Relaxed structures from a DFT study of Pd at the Σ3 (112)[1-10] symmetric tilt grain boundary in fcc Cu

They can include metastable forms and reference structures, such as a clean host or a free molecule. Learned potentials proposed many of the starting structures, and made any amorphous part.

A periodic cell (Cu231Pd), relaxed in r2SCAN with the first 20 atoms held:
232
Lattice="5.0567 6.1932 0 -5.0567 6.1932 0 0 0 42.5377" pbc="T T T"
Cu 0 0.061 0.922
Cu -1.264 4.151 0.874
Cu 1.264 4.15 0.874
Cu -2.528 6.254 0.922
Cu 0 6.254 0.922
Cu 2.528 6.254 0.922
Cu -1.264 10.344 0.874
Cu 1.264 10.344 0.874
Cu -2.529 3.63 40.982
Cu 0 3.63 40.982
Cu 2.529 3.63 40.982
Cu 0 9.823 40.982
Cu -3.793 5.758 41.424
Cu -1.264 5.758 41.424
Cu 1.264 5.758 41.424
Cu 3.793 5.758 41.424
Cu -1.264 1.926 42.401
Cu 1.264 1.926 42.401
Cu -1.264 8.119 42.401
Cu 1.264 8.119 42.401
Cu 0.002 2.33 2.025
Cu -2.527 8.523 2.025
Cu 0.001 8.523 2.025
Cu 2.53 8.523 2.024
Cu -3.791 6.583 2.959
Cu -1.262 6.583 2.959
Cu 1.266 6.583 2.958
Cu 3.794 6.583 2.958
Cu -2.525 4.498 3.235
Cu 0.003 4.498 3.236
Cu 2.531 4.498 3.235
Cu 0.003 10.691 3.236
Cu -1.262 2.539 4.21
Cu 1.267 2.539 4.21
Cu -1.262 8.732 4.21
Cu 1.267 8.732 4.21
Cu 0.001 0.491 5.031
Cu -2.527 6.685 5.032
Cu 0.002 6.685 5.031
Cu 2.53 6.684 5.031
Cu -1.263 4.62 5.555
Cu 1.265 4.62 5.555
Cu -1.263 10.813 5.555
Cu 1.265 10.814 5.555
Cu 0.001 2.587 6.397
Cu -2.528 8.781 6.397
Cu 0.001 8.781 6.397
Cu 2.529 8.78 6.396
Cu -3.793 6.711 7.158
Cu -1.264 6.711 7.158
Cu 1.264 6.711 7.158
Cu 3.792 6.711 7.158
Cu -2.53 4.651 7.802
Cu -0.002 4.651 7.801
Cu 2.527 4.651 7.801
Cu -0.002 10.844 7.801
Cu -1.266 2.598 8.582
Cu 1.262 2.599 8.583
Cu -1.266 8.792 8.583
Cu 1.262 8.792 8.582
Cu -0.003 0.532 9.321
Cu -2.531 6.725 9.32
Cu -0.003 6.726 9.321
Cu 2.526 6.725 9.32
Cu -3.797 4.666 10.013
Cu -1.268 4.665 10.013
Cu 1.261 4.666 10.014
Cu 3.788 4.666 10.013
Cu -0.004 2.608 10.77
Cu -2.532 8.8 10.771
Cu -0.004 8.801 10.77
Cu 2.524 8.8 10.769
Cu -3.798 6.738 11.499
Cu -1.268 6.738 11.499
Cu 1.26 6.738 11.5
Cu 3.787 6.738 11.499
Cu -2.534 4.676 12.205
Cu -0.005 4.676 12.209
Cu 2.522 4.676 12.21
Cu -0.007 10.869 12.209
Cu -1.271 2.615 12.963
Cu 1.257 2.616 12.963
Cu -1.269 8.809 12.962
Cu 1.258 8.809 12.963
Cu -0.008 0.555 13.683
Cu -2.535 6.748 13.681
Cu -0.006 6.749 13.683
Cu 2.521 6.748 13.686
Cu -3.799 4.685 14.39
Cu -1.273 4.685 14.391
Cu 1.256 4.685 14.398
Cu 3.785 4.685 14.398
Cu -0.011 2.625 15.167
Cu -2.537 8.819 15.161
Cu -0.006 8.818 15.167
Cu 2.52 8.817 15.167
Cu -3.802 6.762 15.86
Cu -1.273 6.762 15.861
Cu 1.255 6.761 15.868
Cu 3.783 6.761 15.868
Cu -2.538 4.689 16.567
Cu -0.015 4.696 16.568
Cu 2.519 4.693 16.578
Cu -0.004 10.889 16.568
Cu -1.276 2.631 17.393
Cu 1.246 2.637 17.373
Cu -1.266 8.829 17.373
Cu 1.256 8.823 17.393
Cu -0.006 0.587 18.035
Cu -2.539 6.758 18.025
Cu -0.014 6.78 18.035
Cu 2.518 6.778 18.037
Cu -3.797 4.683 18.734
Cu -1.28 4.684 18.733
Cu 1.232 4.717 18.73
Cu 3.805 4.716 18.73
Cu -0.053 2.666 19.711
Pd -2.54 8.85 19.718
Cu 0.031 8.858 19.71
Cu 2.518 8.861 19.71
Cu -3.826 6.679 20.168
Cu -1.251 6.679 20.168
Cu 1.26 6.734 20.167
Cu 3.776 6.733 20.167
Cu -1.281 4.371 21.141
Cu 1.23 4.402 21.148
Cu -1.253 10.595 21.148
Cu 1.258 10.563 21.141
Cu -1.282 2.146 22.135
Cu 1.241 2.148 22.136
Cu -1.271 8.341 22.138
Cu 1.251 8.339 22.136
Cu -0.012 0.046 22.224
Cu -2.541 6.242 22.215
Cu -0.012 6.238 22.224
Cu 2.516 6.241 22.219
Cu -2.543 3.959 23.302
Cu -0.019 3.956 23.304
Cu 2.514 3.958 23.291
Cu -0.011 10.15 23.305
Cu -3.805 5.889 24.253
Cu -1.281 5.889 24.252
Cu 1.251 5.886 24.251
Cu 3.776 5.886 24.251
Cu -0.017 1.782 24.496
Cu -2.545 7.978 24.494
Cu -0.016 7.975 24.496
Cu 2.512 7.976 24.501
Cu -1.281 3.734 25.489
Cu 1.249 3.733 25.485
Cu -1.282 9.926 25.485
Cu 1.248 9.927 25.49
Cu -2.543 5.778 26.321
Cu -0.015 5.778 26.319
Cu 2.513 5.78 26.32
Cu -0.016 11.971 26.319
Cu -1.278 1.652 26.827
Cu 1.25 1.652 26.825
Cu -1.279 7.845 26.826
Cu 1.249 7.845 26.827
Cu -2.543 3.684 27.678
Cu -0.013 3.683 27.675
Cu 2.514 3.684 27.675
Cu -0.015 9.876 27.675
Cu -3.806 5.756 28.441
Cu -1.277 5.756 28.441
Cu 1.251 5.757 28.442
Cu 3.78 5.757 28.442
Cu -0.011 1.625 29.079
Cu -2.539 7.818 29.077
Cu -0.011 7.818 29.079
Cu 2.517 7.818 29.078
Cu -1.275 3.678 29.862
Cu 1.253 3.679 29.862
Cu -1.275 9.872 29.863
Cu 1.253 9.872 29.862
Cu -2.538 5.747 30.602
Cu -0.01 5.747 30.603
Cu 2.518 5.747 30.602
Cu -0.01 11.94 30.603
Cu -1.273 1.616 31.292
Cu 1.256 1.616 31.292
Cu -1.273 7.809 31.292
Cu 1.256 7.809 31.292
Cu -2.537 3.677 32.05
Cu -0.008 3.677 32.051
Cu 2.52 3.677 32.051
Cu -0.009 9.87 32.051
Cu -3.8 5.741 32.781
Cu -1.272 5.741 32.781
Cu 1.257 5.741 32.781
Cu 3.785 5.741 32.781
Cu -0.006 1.612 33.488
Cu -2.534 7.806 33.488
Cu -0.006 7.806 33.488
Cu 2.522 7.806 33.488
Cu -1.27 3.674 34.245
Cu 1.258 3.674 34.245
Cu -1.27 9.867 34.245
Cu 1.258 9.867 34.245
Cu -2.533 5.737 34.963
Cu -0.005 5.737 34.963
Cu 2.524 5.737 34.963
Cu -0.005 11.93 34.963
Cu -1.268 1.61 35.675
Cu 1.26 1.61 35.675
Cu -1.268 7.803 35.675
Cu 1.26 7.803 35.675
Cu -2.532 3.672 36.45
Cu -0.003 3.672 36.451
Cu 2.525 3.672 36.451
Cu -0.004 9.865 36.45
Cu -3.795 5.73 37.142
Cu -1.267 5.73 37.142
Cu 1.262 5.73 37.142
Cu 3.79 5.73 37.142
Cu -0.001 1.608 37.85
Cu -2.53 7.802 37.85
Cu -0.001 7.802 37.85
Cu 2.527 7.801 37.85
Cu -1.265 3.668 38.678
Cu 1.263 3.668 38.678
Cu -1.265 9.861 38.678
Cu 1.263 9.861 38.677
Cu -2.529 5.72 39.305
Cu 0 5.72 39.305
Cu 2.528 5.72 39.306
Cu 0 11.913 39.305
Cu -1.263 1.606 40.012
Cu 1.265 1.606 40.012
Cu -1.263 7.8 40.012
Cu 1.265 7.8 40.012

A periodic cell (Cu231Pd), relaxed in r2SCAN with the first 20 atoms held:
232
Lattice="5.0567 6.1932 0 -5.0567 6.1932 0 0 0 42.5377" pbc="T T T"
Cu 0 0.061 0.922
Cu -1.264 4.151 0.874
Cu 1.264 4.15 0.874
Cu -2.528 6.254 0.922
Cu 0 6.254 0.922
Cu 2.528 6.254 0.922
Cu -1.264 10.344 0.874
Cu 1.264 10.344 0.874
Cu -2.529 3.63 40.982
Cu 0 3.63 40.982
Cu 2.529 3.63 40.982
Cu 0 9.823 40.982
Cu -3.793 5.758 41.424
Cu -1.264 5.758 41.424
Cu 1.264 5.758 41.424
Cu 3.793 5.758 41.424
Cu -1.264 1.926 42.401
Cu 1.264 1.926 42.401
Cu -1.264 8.119 42.401
Cu 1.264 8.119 42.401
Cu 0.001 2.329 2.025
Cu -2.527 8.522 2.025
Cu 0.001 8.522 2.024
Cu 2.53 8.522 2.024
Cu -3.791 6.58 2.958
Cu -1.262 6.58 2.958
Cu 1.266 6.58 2.958
Cu 3.794 6.58 2.958
Cu -2.525 4.495 3.237
Cu 0.003 4.495 3.238
Cu 2.531 4.495 3.237
Cu 0.003 10.688 3.237
Cu -1.262 2.533 4.21
Cu 1.267 2.533 4.21
Cu -1.262 8.727 4.21
Cu 1.267 8.727 4.21
Cu 0.002 0.484 5.03
Cu -2.527 6.677 5.03
Cu 0.002 6.677 5.03
Cu 2.53 6.677 5.03
Cu -1.263 4.612 5.556
Cu 1.265 4.612 5.556
Cu -1.263 10.806 5.556
Cu 1.265 10.806 5.556
Cu 0.001 2.578 6.397
Cu -2.528 8.771 6.397
Cu 0.001 8.771 6.397
Cu 2.529 8.771 6.397
Cu -3.793 6.701 7.157
Cu -1.265 6.7 7.157
Cu 1.264 6.7 7.157
Cu 3.792 6.7 7.157
Cu -2.53 4.64 7.802
Cu -0.002 4.64 7.802
Cu 2.526 4.64 7.802
Cu -0.002 10.833 7.802
Cu -1.266 2.586 8.583
Cu 1.262 2.586 8.583
Cu -1.266 8.78 8.583
Cu 1.262 8.78 8.582
Cu -0.003 0.519 9.32
Cu -2.531 6.713 9.32
Cu -0.003 6.712 9.32
Cu 2.525 6.713 9.32
Cu -3.797 4.652 10.013
Cu -1.268 4.652 10.013
Cu 1.26 4.652 10.013
Cu 3.789 4.652 10.013
Cu -0.004 2.592 10.77
Cu -2.533 8.786 10.77
Cu -0.004 8.786 10.77
Cu 2.524 8.786 10.77
Cu -3.798 6.723 11.499
Cu -1.269 6.723 11.499
Cu 1.259 6.723 11.499
Cu 3.788 6.723 11.499
Cu -2.535 4.66 12.207
Cu -0.006 4.659 12.207
Cu 2.522 4.66 12.207
Cu -0.006 10.853 12.207
Cu -1.271 2.599 12.964
Cu 1.258 2.599 12.964
Cu -1.27 8.792 12.964
Cu 1.258 8.792 12.964
Cu -0.007 0.537 13.681
Cu -2.536 6.73 13.681
Cu -0.007 6.73 13.681
Cu 2.521 6.731 13.682
Cu -3.8 4.665 14.393
Cu -1.273 4.665 14.393
Cu 1.256 4.665 14.392
Cu 3.785 4.665 14.392
Cu -0.009 2.604 15.168
Cu -2.537 8.797 15.167
Cu -0.008 8.797 15.168
Cu 2.52 8.798 15.172
Cu -3.802 6.74 15.86
Cu -1.274 6.74 15.86
Cu 1.255 6.74 15.861
Cu 3.783 6.74 15.861
Cu -2.539 4.67 16.569
Cu -0.011 4.67 16.567
Cu 2.518 4.67 16.564
Cu -0.009 10.863 16.567
Cu -1.274 2.611 17.398
Cu 1.253 2.612 17.393
Cu -1.274 8.805 17.393
Cu 1.252 8.805 17.398
Cu -0.009 0.56 18.023
Cu -2.539 6.754 18.023
Cu -0.013 6.753 18.023
Cu 2.517 6.756 18.025
Cu -3.804 4.673 18.732
Cu -1.276 4.673 18.731
Cu 1.253 4.678 18.722
Cu 3.78 4.678 18.723
Cu -0.009 2.655 19.701
Cu -2.54 8.849 19.691
Cu -0.015 8.848 19.701
Cu 2.517 8.849 19.703
Cu -3.801 6.708 20.143
Cu -1.278 6.708 20.143
Cu 1.25 6.721 20.143
Cu 3.784 6.721 20.143
Cu -1.276 4.359 21.127
Cu 1.248 4.374 21.108
Cu -1.271 10.567 21.108
Cu 1.254 10.552 21.127
Cu -1.277 2.127 22.111
Cu 1.248 2.138 22.065
Cu -1.277 8.33 22.066
Cu 1.248 8.319 22.112
Cu -0.011 0.027 22.193
Cu -2.541 6.216 22.201
Cu -0.014 6.22 22.192
Cu 2.516 6.228 22.184
Cu 2.514 3.975 23.249
Cu -2.542 3.917 23.286
Cu -0.001 3.915 23.282
Cu -0.027 10.108 23.283
Cu -3.833 5.812 24.22
Cu -1.253 5.812 24.22
Cu 1.255 5.869 24.222
Cu 3.773 5.87 24.222
Cu -0.056 1.757 24.512
Cu 0.023 7.949 24.514
Pd -2.545 7.954 24.473
Cu 2.512 7.956 24.513
Cu -1.282 3.724 25.492
Cu 1.233 3.763 25.495
Cu 1.251 9.917 25.492
Cu -1.264 9.956 25.495
Cu -2.543 5.797 26.302
Cu -0.017 5.803 26.306
Cu 2.513 5.805 26.304
Cu -0.013 11.997 26.305
Cu -1.281 1.668 26.852
Cu 1.243 1.676 26.86
Cu -1.273 7.869 26.86
Cu 1.251 7.861 26.852
Cu -2.543 3.71 27.68
Cu -0.018 3.712 27.682
Cu 2.514 3.712 27.676
Cu -0.011 9.905 27.682
Cu -3.804 5.782 28.438
Cu -1.278 5.783 28.438
Cu 1.251 5.781 28.436
Cu 3.78 5.781 28.436
Cu -0.013 1.649 29.09
Cu -2.54 7.844 29.093
Cu -0.01 7.842 29.09
Cu 2.517 7.842 29.093
Cu -1.276 3.704 29.867
Cu 1.252 3.703 29.865
Cu -1.275 9.896 29.865
Cu 1.254 9.897 29.868
Cu -2.539 5.77 30.604
Cu -0.01 5.77 30.604
Cu 2.518 5.769 30.602
Cu -0.011 11.963 30.603
Cu -1.273 1.637 31.3
Cu 1.255 1.637 31.3
Cu -1.273 7.83 31.3
Cu 1.255 7.83 31.3
Cu -2.537 3.697 32.055
Cu -0.008 3.696 32.053
Cu 2.519 3.697 32.053
Cu -0.009 9.89 32.053
Cu -3.801 5.759 32.783
Cu -1.271 5.759 32.783
Cu 1.257 5.759 32.783
Cu 3.784 5.759 32.783
Cu -0.006 1.629 33.493
Cu -2.535 7.822 33.492
Cu -0.007 7.822 33.493
Cu 2.522 7.822 33.492
Cu -1.27 3.689 34.248
Cu 1.258 3.689 34.248
Cu -1.27 9.882 34.248
Cu 1.258 9.882 34.248
Cu -2.533 5.75 34.965
Cu -0.005 5.751 34.965
Cu 2.523 5.75 34.966
Cu -0.005 11.944 34.965
Cu -1.268 1.622 35.677
Cu 1.26 1.622 35.677
Cu -1.269 7.815 35.677
Cu 1.26 7.815 35.677
Cu -2.532 3.682 36.453
Cu -0.004 3.683 36.453
Cu 2.525 3.682 36.453
Cu -0.004 9.876 36.453
Cu -3.795 5.739 37.143
Cu -1.267 5.739 37.143
Cu 1.262 5.739 37.144
Cu 3.79 5.739 37.144
Cu -0.002 1.616 37.851
Cu -2.53 7.809 37.852
Cu -0.002 7.809 37.851
Cu 2.527 7.809 37.852
Cu -1.265 3.673 38.679
Cu 1.263 3.673 38.679
Cu -1.265 9.867 38.679
Cu 1.263 9.867 38.679
Cu -2.529 5.724 39.306
Cu -0.001 5.724 39.306
Cu 2.528 5.724 39.306
Cu -0.001 11.918 39.306
Cu -1.263 1.609 40.012
Cu 1.265 1.609 40.012
Cu -1.263 7.802 40.012
Cu 1.265 7.802 40.012

A periodic cell (Cu231Pd), relaxed in r2SCAN with the first 20 atoms held:
232
Lattice="5.0567 6.1932 0 -5.0567 6.1932 0 0 0 42.5377" pbc="T T T"
Cu 0 0.061 0.922
Cu -1.264 4.151 0.874
Cu 1.264 4.15 0.874
Cu -2.528 6.254 0.922
Cu 0 6.254 0.922
Cu 2.528 6.254 0.922
Cu -1.264 10.344 0.874
Cu 1.264 10.344 0.874
Cu -2.529 3.63 40.982
Cu 0 3.63 40.982
Cu 2.529 3.63 40.982
Cu 0 9.823 40.982
Cu -3.793 5.758 41.424
Cu -1.264 5.758 41.424
Cu 1.264 5.758 41.424
Cu 3.793 5.758 41.424
Cu -1.264 1.926 42.401
Cu 1.264 1.926 42.401
Cu -1.264 8.119 42.401
Cu 1.264 8.119 42.401
Cu 0.001 2.322 2.025
Cu -2.527 8.515 2.025
Cu 0.001 8.515 2.025
Cu 2.53 8.515 2.025
Cu -3.791 6.561 2.953
Cu -1.263 6.561 2.954
Cu 1.266 6.561 2.953
Cu 3.794 6.561 2.953
Cu -2.526 4.475 3.25
Cu 2.531 4.475 3.25
Cu 0.003 10.669 3.25
Cu 0.003 4.475 3.25
Cu -1.262 2.501 4.212
Cu 1.266 2.501 4.212
Cu -1.262 8.694 4.212
Cu 1.267 8.694 4.212
Cu 0.001 0.44 5.027
Cu -2.527 6.633 5.027
Cu 0.001 6.633 5.027
Cu 2.53 6.633 5.027
Cu -1.264 4.568 5.567
Cu 1.265 4.568 5.567
Cu -1.264 10.761 5.567
Cu 1.265 10.761 5.567
Cu 0 2.525 6.399
Cu -2.528 8.718 6.399
Cu 0 8.718 6.399
Cu 2.529 8.718 6.399
Cu -3.794 6.642 7.157
Cu -1.265 6.642 7.157
Cu 1.263 6.642 7.157
Cu 3.792 6.642 7.157
Cu -2.531 4.579 7.809
Cu -0.003 4.579 7.809
Cu 2.526 4.579 7.808
Cu -0.003 10.772 7.808
Cu -1.267 2.52 8.584
Cu 1.262 2.52 8.585
Cu -1.267 8.713 8.584
Cu 1.262 8.713 8.585
Cu -0.004 0.449 9.321
Cu -2.532 6.642 9.321
Cu -0.004 6.642 9.321
Cu 2.524 6.642 9.321
Cu -1.269 4.578 10.018
Cu 1.259 4.578 10.017
Cu -1.269 10.771 10.017
Cu 1.259 10.771 10.017
Cu -0.005 2.514 10.772
Cu -2.533 8.707 10.772
Cu -0.005 8.707 10.772
Cu 2.524 8.707 10.772
Cu -3.799 6.641 11.5
Cu -1.27 6.64 11.5
Cu 1.258 6.641 11.5
Cu 3.787 6.641 11.5
Cu -2.536 4.574 12.211
Cu -0.007 4.574 12.211
Cu 2.521 4.574 12.21
Cu -0.007 10.767 12.21
Cu -1.272 2.509 12.966
Cu 1.256 2.509 12.965
Cu -1.271 8.702 12.964
Cu 1.257 8.703 12.965
Cu -0.009 0.444 13.682
Cu -2.537 6.637 13.681
Cu -0.008 6.637 13.681
Cu 2.521 6.637 13.682
Cu -1.273 4.569 14.396
Cu 1.255 4.569 14.396
Cu -1.273 10.761 14.396
Cu 1.255 10.762 14.396
Cu -0.009 2.503 15.171
Cu -2.539 8.697 15.167
Cu -0.009 8.697 15.167
Cu 2.518 8.697 15.171
Cu -3.803 6.638 15.859
Cu -1.275 6.636 15.858
Cu 1.254 6.638 15.859
Cu 3.782 6.634 15.861
Cu -2.54 4.563 16.573
Cu -0.011 4.563 16.573
Cu 2.515 4.564 16.572
Cu -0.008 10.757 16.572
Cu -1.276 2.497 17.39
Cu 1.255 2.504 17.398
Cu -1.276 8.693 17.385
Cu 1.249 8.697 17.398
Cu -0.01 0.448 18.022
Cu -2.542 6.637 18.018
Cu -0.011 6.637 18.018
Cu 2.514 6.641 18.022
Cu -1.277 4.546 18.734
Cu 1.252 4.562 18.747
Cu -1.277 10.757 18.722
Cu 1.251 10.755 18.748
Cu -0.008 2.53 19.687
Cu -2.534 8.717 19.685
Cu -0.022 8.716 19.686
Cu 2.51 8.723 19.687
Cu -3.807 6.613 20.141
Cu -1.277 6.564 20.118
Cu 1.253 6.613 20.141
Cu 3.78 6.625 20.137
Cu -1.278 4.162 21.13
Cu 1.263 4.163 21.136
Cu -1.278 10.449 21.095
Cu 1.238 10.355 21.137
Cu -2.564 6.02 22.122
Cu 0.007 6.021 22.122
Cu 2.516 6.075 22.138
Cu -0.016 12.268 22.138
Pd -1.281 8.188 22.198
Cu -1.281 1.981 22.259
Cu 1.207 1.975 22.268
Cu 1.289 8.167 22.27
Cu -2.539 3.88 23.329
Cu -0.02 3.881 23.329
Cu 2.496 3.917 23.335
Cu 0.001 10.11 23.335
Cu -3.802 5.914 24.193
Cu -1.28 5.917 24.18
Cu 1.243 5.914 24.194
Cu 3.777 5.912 24.195
Cu -0.019 1.785 24.634
Cu -2.549 7.989 24.639
Cu -0.013 7.988 24.639
Cu 2.513 7.978 24.635
Cu -1.28 3.803 25.514
Cu 1.244 3.801 25.518
Cu -1.28 9.994 25.513
Cu 1.252 9.994 25.518
Cu -2.541 5.866 26.293
Cu -0.017 5.867 26.293
Cu 2.512 5.864 26.294
Cu -0.014 12.058 26.293
Cu -1.278 1.731 26.901
Cu 1.25 1.73 26.898
Cu -1.278 7.925 26.901
Cu 1.25 7.924 26.898
Cu -2.542 3.776 27.7
Cu -0.015 3.776 27.699
Cu 2.514 3.775 27.697
Cu -0.014 9.968 27.697
Cu -3.806 5.841 28.442
Cu -1.277 5.841 28.443
Cu 1.251 5.841 28.442
Cu 3.78 5.841 28.441
Cu -0.011 1.705 29.119
Cu -2.54 7.899 29.119
Cu -0.011 7.899 29.12
Cu 2.516 7.899 29.12
Cu -1.275 3.759 29.882
Cu 1.254 3.759 29.88
Cu -1.276 9.953 29.88
Cu 1.253 9.952 29.88
Cu -2.539 5.82 30.613
Cu -0.01 5.82 30.613
Cu 2.519 5.821 30.613
Cu -0.01 12.014 30.613
Cu -1.273 1.685 31.317
Cu 1.256 1.686 31.318
Cu -1.273 7.879 31.317
Cu 1.255 7.879 31.318
Cu -2.537 3.741 32.066
Cu -0.008 3.742 32.066
Cu 2.52 3.742 32.066
Cu -0.009 9.935 32.066
Cu -3.8 5.8 32.792
Cu -1.272 5.8 32.792
Cu 1.257 5.8 32.792
Cu 3.785 5.8 32.793
Cu -0.006 1.667 33.504
Cu -2.534 7.86 33.504
Cu -0.007 7.86 33.505
Cu 2.522 7.86 33.504
Cu -1.27 3.724 34.257
Cu 1.258 3.724 34.258
Cu -1.27 9.917 34.258
Cu 1.259 9.917 34.258
Cu -2.533 5.782 34.973
Cu -0.005 5.782 34.973
Cu 2.524 5.782 34.973
Cu -0.005 11.975 34.973
Cu -1.268 1.65 35.685
Cu 1.26 1.65 35.685
Cu -1.268 7.843 35.685
Cu 1.26 7.843 35.685
Cu -2.532 3.706 36.46
Cu -0.004 3.706 36.46
Cu 2.525 3.706 36.46
Cu -0.003 9.899 36.46
Cu -3.795 5.76 37.148
Cu -1.267 5.76 37.148
Cu 1.262 5.76 37.148
Cu 3.79 5.76 37.148
Cu -0.001 1.633 37.856
Cu -2.53 7.826 37.856
Cu -0.001 7.826 37.856
Cu 2.527 7.827 37.856
Cu -1.265 3.686 38.685
Cu 1.263 3.686 38.684
Cu -1.265 9.879 38.684
Cu 1.263 9.879 38.684
Cu -2.529 5.735 39.307
Cu 0 5.735 39.307
Cu 2.528 5.735 39.307
Cu 0 11.928 39.307
Cu -1.263 1.614 40.013
Cu 1.265 1.614 40.013
Cu -1.263 7.807 40.013
Cu 1.265 7.807 40.013
